Computed properties of Fr2MgSe2 (Ibam)

This crystal was built from Fr2MgS2 (Ibam; itself a constructed crystal) by replacing S by Se.

The geometry is from HSE06 (VASP, 450 eV cutoff) under symmetry constraints. Single-point runs followed with SCAN (VASP). Values from r2SCAN (VASP) and the machine-learned potential PET-MAD-S 1.6 follow a separate relaxation.

Computing times, on virtual CPUs of a shared Intel Xeon server
Method | k-points | One run
HSE06 (VASP) | 3×3×3 | 8.8 min on 16 CPUs
r2SCAN (VASP) | 5×5×5 | 5.5 min on 8 CPUs
SCAN (VASP) | 5×5×5 | 14 min on 2 CPUs
MS-PBEl (VASP) | 5×5×5 | 3.5 min on 8 CPUs
LC-ωPBE (VASP) | 3×3×3 | 7.1 min on 16 CPUs
PET-MAD-S 1.6 | n/a | under 1 s on 1 CPU
One run is the wall time to compute the 10-atom cell from scratch, at fixed geometry with those k-points, plus any analysis of its bands, orbitals and charges, which differs between methods. Semilocal runs correct the energies, forces and stresses of HSE06 (VASP) for a coarse k-mesh, and a single run's time leaves them out.

The HSE06 k-mesh is coarse, which can put its gap about 0.05 eV off.

The crystal is orthorhombic, Ibam (No. 72), with a = 7.787 Å, b = 14.695 Å, c = 6.856 Å. Its sites are Mg 4a (0, 0, 1/4); Se 8j (0.323, 0.4044, 0); Fr 8j (0.337, 0.1486, 0).

Property | Method and value
Band gap (eV) | HSE06 gives 2.74, r2SCAN gives 2.39, SCAN gives 2.35
Formation energy (eV/atom) | HSE06 gives −1.328, r2SCAN gives −1.432, PET-MAD-S 1.6 gives −1.378
Volume per atom (Å³) | HSE06 gives 39.23, r2SCAN gives 39.16, PET-MAD-S 1.6 gives 38.54
Harmonic-mean electron mass (m_e) | r2SCAN gives 0.232
Harmonic-mean hole mass (m_e) | r2SCAN gives 1.40

In HSE06 the gap is indirect; the conduction edge is mainly Fr s and Se s. LC-ωPBE typically makes a semiconductor's gap 4.5 eV too wide. The hybrid LC-ωPBE in the program VASP disagrees on the band gap, giving 7.33 eV.

At 0 K, PET-MAD-S 1.6 finds it unstable against strain.